Relaxed crystal structures

ThTcSi (P4/nmm), relaxed in r2SCAN:
{"group": "P4/nmm", "origin": 2, "cell": {"a": 4.315, "c": 6.758}, "sites": [["Th", "2c", 0.25, 0.25, 0.3091], ["Tc", "2a", 0.75, 0.25, 0], ["Si", "2c", 0.25, 0.25, 0.8171]]}

Th2TcMn3 (R-3m), relaxed in r2SCAN:
{"group": "R-3m", "cell": {"a": 5.397, "c": 13.898}, "sites": [["Th", "6c", 0, 0, 0.3723], ["Tc", "3a", 0, 0, 0], ["Mn", "9d", 0.5, 0, 0.5]]}

Th2TcCo3 (C2/m), relaxed in r2SCAN:
{"group": "C2/m", "cell": {"a": 9.279, "b": 4.985, "c": 5.261, "beta": 121.22}, "sites": [["Th", "4i", 0.3755, 0, 0.6356], ["Tc", "2a", 0, 0, 0], ["Co", "2c", 0, 0, 0.5], ["Co", "4e", 0.25, 0.25, 0]]}

Th2TcCo3 (R-3m), no spin, relaxed in r2SCAN:
{"group": "R-3m", "cell": {"a": 5.285, "c": 12.301}, "sites": [["Th", "6c", 0, 0, 0.3719], ["Tc", "3a", 0, 0, 0], ["Co", "9d", 0.5, 0, 0.5]]}

Th2Tc3Fe (C2/m), relaxed in r2SCAN:
{"group": "C2/m", "cell": {"a": 9.294, "b": 5.671, "c": 8.879, "beta": 103}, "sites": [["Th", "4i", 0.1844, 0, 0.5618], ["Th", "4i", 0.3156, 0, 0.9373], ["Tc", "2a", 0, 0, 0], ["Tc", "2d", 0, 0.5, 0.5], ["Tc", "8j", 0.0005, 0.2503, 0.7498], ["Fe", "4i", 0.2489, 0, 0.2487]]}

Th2Tc3Fe (C2/m), no spin, relaxed in r2SCAN:
{"group": "C2/m", "cell": {"a": 8.502, "b": 5.729, "c": 6.876, "beta": 138.25}, "sites": [["Th", "4i", 0.2564, 0, 0.6293], ["Tc", "2a", 0, 0, 0], ["Tc", "4e", 0.25, 0.25, 0], ["Fe", "2d", 0, 0.5, 0.5]]}

Th2TcFe (Amm2), relaxed in r2SCAN:
{"group": "Amm2", "cell": {"a": 3.996, "b": 4.034, "c": 11.454}, "sites": [["Th", "2a", 0, 0, 0.138], ["Fe", "2a", 0, 0, 0.4301], ["Th", "2b", 0.5, 0, 0.8597], ["Tc", "2b", 0.5, 0, 0.5738]]}

ThTcCo (Imma), relaxed in r2SCAN:
{"group": "Imma", "cell": {"a": 5.618, "b": 4.992, "c": 7.74}, "sites": [["Th", "4e", 0, 0.25, 0.6351], ["Tc", "4a", 0, 0, 0], ["Co", "4c", 0.25, 0.25, 0.25]]}

Th2Tc3Co (C2/m), relaxed in r2SCAN:
{"group": "C2/m", "cell": {"a": 8.782, "b": 5.608, "c": 7.021, "beta": 139.37}, "sites": [["Th", "4i", 0.2536, 0, 0.6311], ["Tc", "2a", 0, 0, 0], ["Tc", "4e", 0.25, 0.25, 0], ["Co", "2d", 0, 0.5, 0.5]]}

ThTcCo3 (P-6m2), relaxed in r2SCAN:
{"group": "P-6m2", "cell": {"a": 4.888, "c": 4.035}, "sites": [["Th", "1a", 0, 0, 0], ["Tc", "1c", "1/3", "2/3", 0], ["Co", "3k", 0.5088, 0.4912, 0.5]]}

Th2V3Tc (R-3m), relaxed in r2SCAN:
{"group": "R-3m", "cell": {"a": 5.572, "c": 12.989}, "sites": [["Th", "6c", 0, 0, 0.3728], ["Tc", "3a", 0, 0, 0], ["V", "9d", 0.5, 0, 0.5]]}
